Relaxed surfaces of Ti29N30 (P4/m)

Miller indices refer to the conventional cell with roughly a = 6.7 Å, c = 12.7 Å. A slab's termination, or an adsorbate's site, needn't be the most stable one. Unless it was free, the lattice is the bulk crystal's, which may come from another functional.

A (310) slab (150 N and 145 Ti atoms), relaxed in r2SCAN:
295
Lattice="12.6774 0 0 0 21.12 0 0 0 23.3539" pbc="T T F"
N 0 2.084 7.287
N 6.339 0.007 7.403
N 4.203 2.11 7.417
N 8.474 2.11 7.417
N 2.108 4.207 7.43
N 6.339 4.217 7.396
N 10.569 4.207 7.43
N 4.216 6.327 7.409
N 8.461 6.327 7.409
N 6.339 8.44 7.385
N 4.224 10.556 7.399
N 8.454 10.556 7.399
N 0 10.707 7.422
N 2.107 12.685 7.4
N 6.339 12.667 7.386
N 10.571 12.685 7.4
N 0 14.811 7.406
N 4.22 14.789 7.392
N 8.457 14.789 7.392
N 2.107 16.911 7.406
N 6.339 16.904 7.389
N 10.57 16.911 7.406
N 0 19.016 7.437
N 4.215 19.016 7.407
N 8.462 19.016 7.407
N 2.108 21.114 7.436
N 10.57 21.114 7.436
N 0 6.186 7.458
N 2.237 8.441 7.462
N 10.441 8.441 7.462
Ti 2.064 10.499 7.534
Ti 10.614 10.499 7.534
Ti 0 12.711 7.541
Ti 0 16.894 7.486
Ti 4.199 0.005 7.578
Ti 8.479 0.005 7.578
Ti 0 0.056 7.612
Ti 2.058 2.093 7.604
Ti 6.339 2.112 7.566
Ti 10.619 2.093 7.604
Ti 0 4.13 7.594
Ti 4.191 4.219 7.572
Ti 8.486 4.219 7.572
Ti 6.339 6.316 7.565
Ti 2.041 6.386 7.556
Ti 10.636 6.386 7.556
Ti 4.255 8.435 7.566
Ti 8.422 8.435 7.566
Ti 6.339 10.563 7.555
Ti 4.215 12.678 7.557
Ti 8.462 12.678 7.557
Ti 2.116 14.801 7.563
Ti 6.339 14.786 7.562
Ti 10.561 14.801 7.563
Ti 4.231 16.9 7.567
Ti 8.446 16.9 7.567
Ti 2.094 19.017 7.586
Ti 6.339 19.019 7.57
Ti 10.583 19.017 7.586
N 0 4.269 9.546
N 2.103 6.333 9.545
N 10.575 6.333 9.545
Ti 0 6.447 9.504
Ti 2.028 8.457 9.523
Ti 10.65 8.457 9.523
Ti 0 10.469 9.461
N 2.101 10.557 9.537
Ti 4.211 10.555 9.549
Ti 8.467 10.555 9.549
N 10.576 10.557 9.537
N 0 12.672 9.536
N 0 16.887 9.452
Ti 6.339 16.897 9.549
Ti 2.053 0.048 9.591
N 4.205 0.001 9.57
Ti 6.339 0.004 9.57
N 8.472 0.001 9.57
Ti 10.625 0.048 9.591
N 2.162 2.111 9.566
Ti 4.285 2.105 9.57
N 6.339 2.113 9.578
Ti 8.392 2.105 9.57
N 10.516 2.111 9.566
Ti 2.046 4.174 9.569
N 4.202 4.224 9.557
Ti 6.339 4.221 9.566
N 8.476 4.224 9.557
Ti 10.631 4.174 9.569
Ti 4.221 6.341 9.559
N 6.339 6.334 9.567
Ti 8.457 6.341 9.559
N 4.21 8.446 9.561
Ti 6.339 8.449 9.567
N 8.468 8.446 9.561
N 0 8.457 9.648
N 6.339 10.556 9.557
Ti 2.102 12.667 9.553
N 4.216 12.667 9.555
Ti 6.339 12.667 9.551
N 8.462 12.667 9.555
Ti 10.576 12.667 9.553
Ti 0 14.844 9.616
N 2.104 14.783 9.563
Ti 4.219 14.78 9.567
N 6.339 14.785 9.561
Ti 8.459 14.78 9.567
N 10.573 14.783 9.563
Ti 2.073 16.889 9.612
N 4.218 16.899 9.563
N 8.46 16.899 9.563
Ti 10.604 16.889 9.612
Ti 0 18.922 9.638
N 2.106 19.012 9.573
Ti 4.233 19.017 9.575
N 6.339 19.01 9.573
Ti 8.445 19.017 9.575
N 10.571 19.012 9.573
N 0 21.065 9.57
Ti 0 0.094 11.62
Ti 0 4.141 11.561
N 0 10.552 11.606
N 2.104 0 11.692
Ti 4.209 0.002 11.689
N 6.339 0.002 11.683
Ti 8.469 0.002 11.689
N 10.574 0 11.692
N 0 2.12 11.748
Ti 2.05 2.129 11.651
N 4.208 2.115 11.687
Ti 6.339 2.11 11.674
N 8.469 2.115 11.687
Ti 10.627 2.129 11.651
N 2.11 4.231 11.684
Ti 4.23 4.228 11.674
N 6.339 4.224 11.677
Ti 8.447 4.228 11.674
N 10.567 4.231 11.684
N 0 6.336 11.677
Ti 2.056 6.336 11.677
N 4.204 6.336 11.677
Ti 6.339 6.336 11.677
N 8.473 6.336 11.677
Ti 10.621 6.336 11.677
N 2.11 8.441 11.67
Ti 4.23 8.444 11.68
N 6.339 8.448 11.677
Ti 8.447 8.444 11.68
N 10.567 8.441 11.67
Ti 2.05 10.543 11.703
Ti 10.627 10.543 11.703
N 4.208 10.557 11.667
Ti 6.339 10.562 11.68
N 8.469 10.557 11.667
Ti 0 12.577 11.734
N 2.104 12.672 11.662
Ti 4.209 12.67 11.665
N 6.339 12.67 11.671
Ti 8.469 12.67 11.665
N 10.574 12.672 11.662
N 0 14.699 11.669
Ti 2.047 14.839 11.676
N 4.208 14.783 11.671
Ti 6.339 14.777 11.677
N 8.47 14.783 11.671
Ti 10.63 14.839 11.676
N 2.179 16.896 11.677
Ti 4.275 16.896 11.677
N 6.339 16.896 11.677
Ti 8.402 16.896 11.677
N 10.498 16.896 11.677
Ti 2.047 18.953 11.678
N 4.208 19.009 11.683
Ti 6.339 19.015 11.677
N 8.47 19.009 11.683
Ti 10.63 18.953 11.678
N 0 19.093 11.685
Ti 0 8.531 11.792
N 0 4.215 13.706
Ti 0 14.87 13.716
Ti 2.073 16.903 13.742
Ti 10.604 16.903 13.742
Ti 0 18.948 13.738
N 0 0 13.818
Ti 2.102 0.005 13.801
N 4.216 0.005 13.799
Ti 6.339 0.005 13.803
N 8.462 0.005 13.799
Ti 10.576 0.005 13.801
N 2.101 2.115 13.817
Ti 4.211 2.117 13.805
N 6.339 2.116 13.796
Ti 8.467 2.117 13.805
N 10.576 2.115 13.817
Ti 2.028 4.215 13.831
N 4.21 4.226 13.793
Ti 6.339 4.223 13.787
N 8.468 4.226 13.793
Ti 10.65 4.215 13.831
Ti 0 6.225 13.85
N 2.103 6.339 13.809
Ti 4.221 6.331 13.795
N 6.339 6.338 13.787
Ti 8.457 6.331 13.795
N 10.575 6.339 13.809
N 0 8.403 13.808
N 4.202 8.448 13.797
N 8.476 8.448 13.797
Ti 2.046 8.498 13.785
Ti 6.339 8.451 13.788
Ti 10.631 8.498 13.785
N 2.162 10.561 13.788
Ti 4.285 10.567 13.784
N 6.339 10.559 13.776
Ti 8.392 10.567 13.784
N 10.516 10.561 13.788
Ti 2.053 12.624 13.763
Ti 10.625 12.624 13.763
N 0 12.727 13.784
N 4.205 12.671 13.784
Ti 6.339 12.668 13.784
N 8.472 12.671 13.784
N 2.106 14.78 13.78
Ti 4.233 14.775 13.778
N 6.339 14.782 13.781
Ti 8.445 14.775 13.778
N 10.571 14.78 13.78
N 4.218 16.893 13.79
Ti 6.339 16.895 13.805
N 8.46 16.893 13.79
N 2.104 19.009 13.79
Ti 4.219 19.012 13.786
N 6.339 19.007 13.793
Ti 8.459 19.012 13.786
N 10.573 19.009 13.79
Ti 0 2.203 13.893
N 0 16.905 13.902
Ti 2.058 10.579 15.75
Ti 10.619 10.579 15.75
Ti 0 12.615 15.742
Ti 6.339 2.109 15.799
Ti 2.064 2.173 15.82
Ti 10.614 2.173 15.82
Ti 4.255 4.237 15.788
Ti 8.422 4.237 15.788
Ti 2.041 6.286 15.798
Ti 10.636 6.286 15.798
Ti 6.339 6.356 15.789
Ti 0 8.542 15.76
Ti 4.191 8.453 15.782
Ti 8.486 8.453 15.782
Ti 6.339 10.56 15.788
Ti 4.199 12.667 15.776
Ti 8.479 12.667 15.776
Ti 2.094 14.775 15.768
Ti 6.339 14.773 15.783
Ti 10.583 14.775 15.768
Ti 4.231 16.892 15.787
Ti 8.446 16.892 15.787
Ti 2.116 18.991 15.79
Ti 6.339 19.006 15.792
Ti 10.561 18.991 15.79
Ti 0 21.081 15.813
Ti 4.215 21.114 15.797
Ti 8.462 21.114 15.797
N 0 1.965 15.932
N 2.237 4.231 15.892
N 10.441 4.231 15.892
N 4.216 6.345 15.945
N 8.461 6.345 15.945
N 0 6.486 15.895
N 2.108 8.465 15.924
N 10.569 8.465 15.924
N 4.203 10.562 15.937
N 8.474 10.562 15.937
N 2.108 12.678 15.917
N 10.57 12.678 15.917
N 0 14.776 15.917
N 4.215 14.776 15.946
N 8.462 14.776 15.946
Ti 0 16.898 15.868
N 2.107 16.881 15.947
N 10.57 16.881 15.947
N 0 18.981 15.948
N 6.339 0.005 15.968
N 4.224 2.116 15.955
N 8.454 2.116 15.955
N 6.339 4.232 15.968
N 6.339 8.455 15.958
N 6.339 12.665 15.951
N 6.339 16.888 15.965
N 4.22 19.003 15.962
N 8.457 19.003 15.962
N 2.107 21.107 15.954
N 10.571 21.107 15.954
N 0 10.588 16.067

A (001) slab (30 N and 29 Ti atoms), relaxed in r2SCAN with the first 20 atoms held:
59
Lattice="6.6787 0 0 0 6.6787 0 0 0 25.341" pbc="T T F"
Ti 1.954 0.636 11.576
N 4.004 1.342 11.625
Ti 6.043 1.954 11.576
N 1.342 2.675 11.625
Ti 3.339 3.339 11.599
N 5.337 4.004 11.625
Ti 0.636 4.725 11.576
N 2.675 5.337 11.625
Ti 4.725 6.043 11.576
N 0 0 11.694
N 2.004 0.667 13.732
Ti 4.004 1.341 13.734
N 6.012 2.004 13.732
Ti 1.341 2.674 13.734
N 3.339 3.339 13.731
Ti 5.338 4.004 13.734
N 0.667 4.674 13.732
Ti 2.674 5.338 13.734
N 4.674 6.012 13.732
Ti 0 0 13.808
N 0 0 7.251
N 4.007 1.339 7.397
N 1.339 2.672 7.397
N 5.34 4.007 7.397
N 2.672 5.34 7.397
Ti 1.962 0.64 7.559
Ti 6.038 1.962 7.559
Ti 3.339 3.339 7.557
Ti 0.64 4.717 7.559
Ti 4.717 6.038 7.559
N 2.055 0.672 9.51
Ti 4.118 1.301 9.543
N 6.007 2.055 9.51
Ti 1.301 2.561 9.543
N 3.339 3.339 9.502
Ti 5.378 4.118 9.543
N 0.672 4.624 9.51
Ti 2.561 5.378 9.543
N 4.624 6.007 9.51
Ti 2.005 0.667 15.845
Ti 6.011 2.005 15.845
Ti 3.339 3.339 15.837
Ti 0.667 4.674 15.845
Ti 4.674 6.011 15.845
N 0 0 15.886
N 4.007 1.336 15.861
N 1.336 2.672 15.861
N 5.342 4.007 15.861
N 2.672 5.342 15.861
Ti 0 0 17.855
Ti 4 1.334 17.851
Ti 1.334 2.679 17.851
Ti 5.344 4 17.851
Ti 2.679 5.344 17.851
N 2.006 0.669 18.028
N 6.01 2.006 18.028
N 3.339 3.339 18.018
N 0.669 4.672 18.028
N 4.672 6.01 18.028

A (001) slab (30 N and 29 Ti atoms), relaxed in r2SCAN with the first 19 atoms held:
59
Lattice="6.6787 0 0 0 6.6787 0 0 0 25.3241" pbc="T T F"
N 2.075 0.678 11.635
Ti 4.127 1.301 11.635
N 6.001 2.075 11.635
Ti 1.301 2.552 11.635
N 3.339 3.339 11.635
Ti 5.377 4.127 11.635
N 0.678 4.603 11.635
Ti 2.552 5.377 11.635
N 4.603 6.001 11.635
Ti 1.954 0.636 13.689
N 4.004 1.342 13.739
Ti 6.043 1.954 13.689
N 1.342 2.675 13.739
Ti 3.339 3.339 13.713
N 5.337 4.004 13.739
Ti 0.636 4.725 13.689
N 2.675 5.337 13.739
Ti 4.725 6.043 13.689
N 0 0 13.808
N 2.003 0.666 7.373
N 6.013 2.003 7.373
N 3.339 3.339 7.381
N 0.666 4.676 7.373
N 4.676 6.013 7.373
Ti 0 0 7.462
Ti 4.023 1.338 7.547
Ti 1.338 2.656 7.547
Ti 5.341 4.023 7.547
Ti 2.656 5.341 7.547
N 0 0 9.401
N 4.011 1.334 9.522
N 1.334 2.668 9.522
N 5.345 4.011 9.522
N 2.668 5.345 9.522
Ti 1.978 0.655 9.585
Ti 6.024 1.978 9.585
Ti 3.339 3.339 9.582
Ti 0.655 4.701 9.585
Ti 4.701 6.024 9.585
Ti 4.003 1.338 15.834
Ti 1.338 2.676 15.834
Ti 5.341 4.003 15.834
Ti 2.676 5.341 15.834
Ti 0 0 15.899
N 2.003 0.666 15.859
N 6.013 2.003 15.859
N 3.339 3.339 15.851
N 0.666 4.676 15.859
N 4.676 6.013 15.859
Ti 3.339 3.339 17.843
Ti 2.003 0.665 17.858
Ti 6.014 2.003 17.858
Ti 0.665 4.676 17.858
Ti 4.676 6.014 17.858
N 4.008 1.337 18.014
N 1.337 2.671 18.014
N 5.342 4.008 18.014
N 2.671 5.342 18.014
N 0 0 18.059

A (210) slab (120 N and 116 Ti atoms), relaxed in r2SCAN with the first 94 atoms held:
236
Lattice="12.6774 0 0 0 14.9341 0 0 0 26.3477" pbc="T T F"
N 4.21 5.674 10.933
Ti 6.339 5.67 10.933
N 8.467 5.674 10.933
Ti 2.053 5.669 10.992
Ti 10.624 5.669 10.992
N 2.103 3.578 11.232
Ti 4.212 3.578 11.232
N 6.339 3.586 11.234
Ti 8.466 3.578 11.232
N 10.574 3.578 11.232
Ti 0 3.669 11.324
N 0 1.493 11.531
Ti 2.077 1.493 11.531
N 4.209 1.493 11.531
Ti 6.339 1.493 11.531
N 8.469 1.493 11.531
Ti 10.6 1.493 11.531
Ti 0 14.252 11.737
N 2.103 14.343 11.83
Ti 4.212 14.343 11.83
N 6.339 14.335 11.828
Ti 8.466 14.343 11.83
N 10.574 14.343 11.83
N 4.21 12.247 12.128
N 8.467 12.247 12.128
Ti 2.053 12.252 12.069
Ti 6.339 12.251 12.128
Ti 10.624 12.252 12.069
N 0 12.269 12.197
Ti 0 10.247 12.342
N 2.103 10.155 12.433
Ti 4.212 10.155 12.433
N 6.339 10.157 12.425
Ti 8.466 10.155 12.433
N 10.574 10.155 12.433
Ti 2.053 8.006 12.719
Ti 10.624 8.006 12.719
N 0 8.133 12.702
N 4.21 8.065 12.724
Ti 6.339 8.064 12.72
N 8.467 8.065 12.724
N 2.172 5.974 13.024
Ti 4.285 5.974 13.024
N 6.339 5.974 13.024
Ti 8.392 5.974 13.024
N 10.505 5.974 13.024
N 0 3.814 13.346
Ti 2.053 3.942 13.329
N 4.21 3.882 13.324
Ti 6.339 3.883 13.328
N 8.467 3.882 13.324
Ti 10.624 3.942 13.329
N 2.103 1.792 13.615
Ti 4.212 1.792 13.616
N 6.339 1.79 13.623
Ti 8.466 1.792 13.616
N 10.574 1.792 13.615
Ti 0 1.7 13.706
N 0 14.612 13.852
N 4.21 14.634 13.92
Ti 6.339 14.631 13.92
N 8.467 14.634 13.92
Ti 2.053 14.629 13.979
Ti 10.624 14.629 13.979
N 2.103 12.538 14.219
Ti 4.212 12.539 14.218
N 6.339 12.547 14.22
Ti 8.466 12.539 14.218
N 10.574 12.538 14.219
Ti 0 12.629 14.311
N 0 10.454 14.517
Ti 2.077 10.454 14.517
N 4.209 10.454 14.517
Ti 6.339 10.454 14.517
N 8.469 10.454 14.517
Ti 10.6 10.454 14.517
Ti 0 8.279 14.724
N 2.103 8.37 14.816
Ti 4.212 8.369 14.816
N 6.339 8.361 14.814
Ti 8.466 8.369 14.816
N 10.574 8.37 14.816
Ti 2.053 6.278 15.056
N 4.21 6.273 15.115
Ti 6.339 6.277 15.115
N 8.467 6.273 15.115
Ti 10.624 6.278 15.056
N 0 6.296 15.183
Ti 0 4.273 15.329
N 2.103 4.181 15.42
Ti 4.212 4.181 15.419
N 6.339 4.183 15.411
Ti 8.466 4.181 15.419
N 10.574 4.181 15.42
N 0 0.683 7.302
N 4.222 0.689 7.312
N 8.456 0.689 7.312
Ti 2.108 0.599 7.459
Ti 6.339 0.601 7.467
Ti 10.57 0.599 7.459
N 2.108 13.632 7.644
N 6.339 13.627 7.623
N 10.57 13.632 7.644
N 0 11.545 7.797
Ti 0 13.598 7.844
Ti 4.22 13.638 7.822
Ti 8.457 13.638 7.822
N 4.209 11.568 7.925
N 8.468 11.568 7.925
Ti 2.063 11.611 8.123
Ti 6.339 11.604 8.092
Ti 10.615 11.611 8.123
N 2.105 9.52 8.234
N 6.339 9.517 8.204
N 10.572 9.52 8.234
Ti 0 9.619 8.393
Ti 4.204 9.558 8.378
Ti 8.474 9.558 8.378
N 0 7.469 8.517
N 4.21 7.464 8.498
N 8.467 7.464 8.498
Ti 2.092 7.477 8.681
Ti 6.339 7.473 8.666
Ti 10.585 7.477 8.681
N 2.105 5.401 8.792
N 6.339 5.397 8.773
N 10.572 5.401 8.792
Ti 0 5.388 8.882
Ti 4.227 5.405 8.961
Ti 8.451 5.405 8.961
N 4.219 3.341 9.086
N 8.458 3.341 9.086
N 0 3.36 9.114
Ti 2.103 3.391 9.243
Ti 6.339 3.398 9.246
Ti 10.575 3.391 9.243
Ti 0 1.342 9.272
Ti 4.213 1.334 9.319
Ti 8.465 1.334 9.319
N 2.106 1.201 9.365
N 6.339 1.203 9.368
N 10.571 1.201 9.365
N 4.214 14.017 9.745
N 8.463 14.017 9.745
N 0 14.085 9.725
Ti 2.062 13.983 9.782
Ti 6.339 14.022 9.79
Ti 10.616 13.983 9.782
N 2.157 11.925 10.047
N 10.52 11.925 10.047
Ti 4.284 11.891 10.085
N 6.339 11.926 10.054
Ti 8.393 11.891 10.085
N 0 9.795 10.337
N 4.204 9.833 10.345
N 8.473 9.833 10.345
Ti 6.339 9.834 10.373
Ti 2.053 9.884 10.37
Ti 10.625 9.884 10.37
N 2.107 7.759 10.628
Ti 4.241 7.771 10.65
N 6.339 7.753 10.639
Ti 8.437 7.771 10.65
N 10.57 7.759 10.628
Ti 0 7.698 10.737
N 0 5.654 10.833
Ti 2.048 2.04 15.691
Ti 10.629 2.04 15.691
N 0 2.145 15.71
N 4.201 2.103 15.713
Ti 6.339 2.097 15.694
N 8.476 2.103 15.713
N 2.152 0.016 16.007
Ti 4.282 0.029 15.968
N 6.339 0.03 15.997
Ti 8.396 0.029 15.968
N 10.526 0.016 16.007
N 0 12.809 16.319
Ti 2.045 12.919 16.281
N 4.198 12.874 16.299
Ti 6.339 12.901 16.263
N 8.479 12.874 16.299
Ti 10.632 12.919 16.281
N 2.096 10.751 16.635
Ti 4.211 10.77 16.554
N 6.339 10.786 16.595
Ti 8.467 10.77 16.554
N 10.582 10.751 16.635
Ti 0 10.611 16.668
N 0 8.573 16.918
Ti 6.339 8.521 16.989
N 4.223 8.656 16.975
N 8.454 8.656 16.975
Ti 4.224 6.467 17.095
Ti 8.454 6.467 17.095
Ti 0 6.545 17.167
N 2.1 6.517 17.24
N 10.577 6.517 17.24
Ti 2.071 8.575 17.178
Ti 10.607 8.575 17.178
N 6.339 6.522 17.262
Ti 2.08 4.446 17.382
Ti 10.597 4.446 17.382
Ti 6.339 4.456 17.386
N 0 4.461 17.525
N 4.207 4.468 17.569
N 8.47 4.468 17.569
Ti 0 2.316 17.655
Ti 4.207 2.388 17.673
Ti 8.471 2.388 17.673
N 2.104 2.405 17.823
N 10.574 2.405 17.823
Ti 2.057 0.313 17.943
Ti 10.621 0.313 17.943
N 6.339 2.401 17.85
Ti 6.339 0.307 17.974
N 4.206 0.344 18.121
N 8.472 0.344 18.121
Ti 4.198 13.2 18.242
Ti 8.479 13.2 18.242
Ti 0 13.26 18.216
N 0 0.373 18.255
N 2.103 13.202 18.412
N 6.339 13.242 18.431
N 10.575 13.202 18.412
Ti 6.339 11.203 18.515
Ti 1.996 11.097 18.585
Ti 10.681 11.097 18.585
N 0 11.24 18.673
N 4.248 11.188 18.707
N 8.429 11.188 18.707
Ti 4.296 9.298 18.877
Ti 8.381 9.298 18.877
N 2.359 9.174 18.978
N 6.339 9.183 19.033
N 10.319 9.174 18.978

A (210) slab (120 N and 116 Ti atoms), relaxed in r2SCAN with the first 95 atoms held:
236
Lattice="12.6774 0 0 0 14.9341 0 0 0 26.3785" pbc="T T F"
N 2.103 3.578 10.941
Ti 4.212 3.578 10.941
N 6.339 3.586 10.943
Ti 8.466 3.578 10.941
N 10.574 3.578 10.941
Ti 0 3.669 11.033
N 0 1.493 11.24
Ti 2.077 1.493 11.24
N 4.209 1.493 11.24
Ti 6.339 1.493 11.24
N 8.469 1.493 11.24
Ti 10.6 1.493 11.24
Ti 0 14.252 11.446
N 2.103 14.343 11.538
Ti 4.212 14.343 11.538
N 6.339 14.335 11.537
Ti 8.466 14.343 11.538
N 10.574 14.343 11.538
N 4.21 12.247 11.837
N 8.467 12.247 11.837
Ti 2.053 12.252 11.778
Ti 6.339 12.251 11.837
Ti 10.624 12.252 11.778
N 0 12.269 11.905
Ti 0 10.247 12.051
N 2.103 10.155 12.142
Ti 4.212 10.155 12.141
N 6.339 10.157 12.134
Ti 8.466 10.155 12.141
N 10.574 10.155 12.142
Ti 2.053 8.006 12.428
Ti 10.624 8.006 12.428
N 0 8.133 12.411
N 4.21 8.065 12.433
Ti 6.339 8.064 12.429
N 8.467 8.065 12.433
N 2.172 5.974 12.733
Ti 4.285 5.974 12.733
N 6.339 5.974 12.733
Ti 8.392 5.974 12.733
N 10.505 5.974 12.733
Ti 2.053 3.942 13.038
N 4.21 3.882 13.033
Ti 6.339 3.883 13.037
N 8.467 3.882 13.033
Ti 10.624 3.942 13.038
N 0 3.814 13.055
N 2.103 1.792 13.324
Ti 4.212 1.792 13.324
N 6.339 1.79 13.332
Ti 8.466 1.792 13.324
N 10.574 1.792 13.324
Ti 0 1.7 13.415
N 0 14.612 13.56
N 4.21 14.634 13.629
Ti 6.339 14.631 13.629
N 8.467 14.634 13.629
Ti 2.053 14.629 13.688
Ti 10.624 14.629 13.688
N 2.103 12.538 13.927
Ti 4.212 12.539 13.927
N 6.339 12.547 13.929
Ti 8.466 12.539 13.927
N 10.574 12.538 13.927
Ti 0 12.629 14.02
N 0 10.454 14.226
Ti 2.077 10.454 14.226
N 4.209 10.454 14.226
Ti 6.339 10.454 14.226
N 8.469 10.454 14.226
Ti 10.6 10.454 14.226
Ti 0 8.279 14.433
N 2.103 8.37 14.525
Ti 4.212 8.369 14.525
N 6.339 8.361 14.523
Ti 8.466 8.369 14.525
N 10.574 8.37 14.525
Ti 2.053 6.278 14.765
N 4.21 6.273 14.824
Ti 6.339 6.277 14.824
N 8.467 6.273 14.824
Ti 10.624 6.278 14.765
N 0 6.296 14.892
Ti 0 4.273 15.038
N 2.103 4.181 15.129
Ti 4.212 4.181 15.128
N 6.339 4.183 15.12
Ti 8.466 4.181 15.128
N 10.574 4.181 15.129
Ti 2.053 2.032 15.415
Ti 10.624 2.032 15.415
N 4.21 2.091 15.42
Ti 6.339 2.091 15.416
N 8.467 2.091 15.42
N 0 2.159 15.398
N 2.107 13.533 7.326
N 6.339 13.534 7.319
N 10.57 13.533 7.326
Ti 0 13.404 7.506
Ti 4.196 13.448 7.472
Ti 8.481 13.448 7.472
N 0 11.516 7.57
N 4.21 11.55 7.65
N 8.467 11.55 7.65
Ti 6.339 11.561 7.819
N 2.106 9.479 7.938
N 6.339 9.479 7.914
N 10.571 9.479 7.938
Ti 2.068 11.55 7.861
Ti 10.609 11.55 7.861
Ti 4.213 9.521 8.112
Ti 8.465 9.521 8.112
Ti 0 9.55 8.129
N 0 7.433 8.243
N 4.215 7.433 8.224
N 8.462 7.433 8.224
Ti 2.096 7.476 8.393
Ti 6.339 7.473 8.378
Ti 10.581 7.476 8.393
N 2.107 5.378 8.51
N 6.339 5.372 8.494
N 10.57 5.378 8.51
Ti 0 5.359 8.597
Ti 4.225 5.378 8.677
Ti 8.453 5.378 8.677
N 0 3.321 8.793
N 4.217 3.303 8.779
N 8.46 3.303 8.779
Ti 2.106 3.319 8.964
Ti 6.339 3.312 8.965
Ti 10.571 3.319 8.964
N 2.103 1.249 9.111
N 6.339 1.249 9.095
N 10.575 1.249 9.111
Ti 0 1.344 9.243
Ti 4.211 1.307 9.253
Ti 8.466 1.307 9.253
N 0 14.121 9.328
Ti 2.057 14.116 9.335
Ti 10.621 14.116 9.335
Ti 6.339 14.183 9.312
N 4.215 14.05 9.371
N 8.462 14.05 9.371
N 2.168 11.934 9.749
N 10.509 11.934 9.749
Ti 4.278 11.934 9.8
N 6.339 11.941 9.758
Ti 8.399 11.934 9.8
N 0 9.774 10.055
N 4.21 9.832 10.06
Ti 6.339 9.811 10.089
N 8.468 9.832 10.06
Ti 2.062 9.867 10.091
Ti 10.616 9.867 10.091
N 2.107 7.749 10.344
N 6.339 7.742 10.349
N 10.57 7.749 10.344
Ti 0 7.672 10.449
Ti 4.236 7.745 10.387
Ti 8.441 7.745 10.387
N 0 5.644 10.551
N 4.214 5.665 10.641
Ti 6.339 5.67 10.64
N 8.464 5.665 10.641
Ti 2.07 5.671 10.701
Ti 10.607 5.671 10.701
N 2.158 0.003 15.723
Ti 4.29 0.002 15.706
N 6.339 0.012 15.711
Ti 8.387 0.002 15.706
N 10.52 0.003 15.723
N 0 12.818 16.03
Ti 2.044 12.903 15.993
N 4.204 12.862 16.017
Ti 6.339 12.878 15.976
N 8.473 12.862 16.017
Ti 10.634 12.903 15.993
N 2.099 10.78 16.318
Ti 4.205 10.789 16.276
N 6.339 10.776 16.306
Ti 8.473 10.789 16.276
N 10.578 10.78 16.318
Ti 0 10.658 16.369
N 0 8.626 16.519
Ti 2.018 8.681 16.604
N 4.214 8.676 16.614
Ti 6.339 8.658 16.562
N 8.464 8.676 16.614
Ti 10.659 8.681 16.604
N 2.096 6.555 17.038
N 6.339 6.557 16.992
N 10.581 6.555 17.038
Ti 2.072 4.369 17.098
Ti 6.339 4.375 17.105
Ti 10.606 4.369 17.098
Ti 4.185 6.445 17.083
Ti 8.493 6.445 17.083
Ti 0 6.577 17.132
N 0 4.408 17.19
N 4.207 4.432 17.262
N 8.47 4.432 17.262
Ti 0 2.301 17.358
Ti 4.209 2.36 17.391
Ti 8.469 2.36 17.391
N 2.102 2.381 17.547
N 10.575 2.381 17.547
N 6.339 2.374 17.583
Ti 2.063 0.302 17.659
Ti 6.339 0.299 17.691
Ti 10.614 0.302 17.659
N 4.207 0.307 17.845
N 8.471 0.307 17.845
Ti 0 13.232 17.94
N 0 0.351 17.971
Ti 4.205 13.139 17.979
Ti 8.472 13.139 17.979
N 2.103 13.188 18.124
N 6.339 13.188 18.141
N 10.575 13.188 18.124
Ti 2.034 11.07 18.274
Ti 6.339 11.099 18.251
Ti 10.644 11.07 18.274
N 4.212 11.136 18.429
N 8.466 11.136 18.429
N 0 11.236 18.361
Ti 4.258 9.061 18.535
Ti 8.419 9.061 18.535
N 2.201 9.078 18.683
N 6.339 9.072 18.736
N 10.476 9.078 18.683
Ti 2.009 7.241 18.945
Ti 6.339 7.16 18.893
Ti 10.669 7.241 18.945
N 4.224 7.087 19.04
N 8.453 7.087 19.04
N 0 6.908 19.064
